Relaxed point defects in HfRh6Al5 (Cmmm)

Each is one defect in a periodic cell, named by the atoms that it adds and removes. Nearby atoms may have rearranged, and its site needn't be the most stable one. Unless it was free, the lattice is the bulk crystal's, which may come from another functional.

One Hf vacancy (Al30Hf5Rh36), relaxed in r2SCAN:
71
Lattice="-6.3359 -6.3342 6.2558 -6.3359 6.3342 6.2558 -6.3359 6.3342 -6.2558" pbc="T T T"
Al -8.44 4.248 -3.152
Al -6.336 6.334 -3.198
Al -8.44 8.42 -3.152
Rh -8.443 2.154 -1.6
Rh -4.229 2.154 -1.6
Rh -10.55 4.189 -1.596
Rh -6.336 4.201 -1.607
Rh -8.439 6.334 -1.643
Rh -10.55 8.479 -1.596
Hf -8.464 0 0
Hf -4.208 0 0
Al -10.633 2.086 0
Al -6.336 2.156 0
Al -8.455 4.173 0
Al -4.217 4.173 0
Hf -10.566 6.334 0
Hf -6.336 6.334 0
Al -10.633 10.582 0
Rh -10.588 0 1.585
Rh -6.336 0 1.645
Rh -2.084 0 1.585
Rh -12.672 2.122 1.584
Rh -8.443 2.154 1.6
Rh -4.229 2.154 1.6
Rh -10.55 4.189 1.596
Rh -6.336 4.201 1.607
Rh -12.672 6.334 1.643
Rh -8.439 6.334 1.643
Rh -10.55 8.479 1.596
Rh -12.672 10.546 1.584
Al -10.568 -2.086 3.103
Al -8.489 0 3.098
Al -4.183 0 3.098
Al -10.568 2.086 3.103
Al -12.672 4.203 3.097
Al -12.672 8.466 3.097
Al -6.336 -2.132 3.159
Al -6.336 2.132 3.159
Al -8.44 4.248 3.152
Al -14.825 6.334 3.158
Al -10.519 6.334 3.158
Al -6.336 6.334 3.198
Al -8.44 8.42 3.152
Rh -10.569 0 4.613
Rh -6.336 0 4.612
Rh -12.672 2.134 4.649
Rh -12.672 6.334 4.611
Rh -6.336 -4.212 4.672
Rh -8.458 -2.145 4.66
Rh -8.458 2.145 4.66
Rh -14.779 4.181 4.656
Rh -10.565 4.181 4.656
Rh -6.336 4.212 4.672
Rh -16.924 6.334 4.67
Rh -8.419 6.334 4.67
Al -8.375 -4.248 6.256
Al -6.336 -2.182 6.256
Hf -8.442 0 6.256
Al -14.791 2.162 6.256
Al -10.552 2.162 6.256
Al -6.336 2.182 6.256
Al -12.672 4.178 6.256
Al -8.375 4.248 6.256
Rh -8.458 -2.145 7.852
Rh -10.569 0 7.899
Rh -12.672 2.134 7.863
Rh -8.458 2.145 7.852
Rh -14.779 4.181 7.856
Rh -10.565 4.181 7.856
Al -10.568 -2.086 9.408
Al -10.568 2.086 9.408
